Relaxed crystal structures

V2ReC (Cmcm), relaxed in r2SCAN:
{"group": "Cmcm", "cell": {"a": 2.961, "b": 4.718, "c": 13.233}, "sites": [["V", "8f", 0, 0.3344, 0.5882], ["Re", "4c", 0, 0.1907, 0.25], ["C", "4a", 0, 0, 0]]}

V2CuC (P63/mmc), relaxed in r2SCAN:
{"group": "P6_3/mmc", "cell": {"a": 2.86, "c": 12.791}, "sites": [["V", "4f", "1/3", "2/3", 0.5868], ["Cu", "2c", "1/3", "2/3", 0.25], ["C", "2a", 0, 0, 0]]}

V2CdC (P63/mmc), relaxed in r2SCAN:
{"group": "P6_3/mmc", "cell": {"a": 2.982, "c": 13.692}, "sites": [["V", "4f", "1/3", "2/3", 0.5752], ["Cd", "2c", "1/3", "2/3", 0.25], ["C", "2a", 0, 0, 0]]}
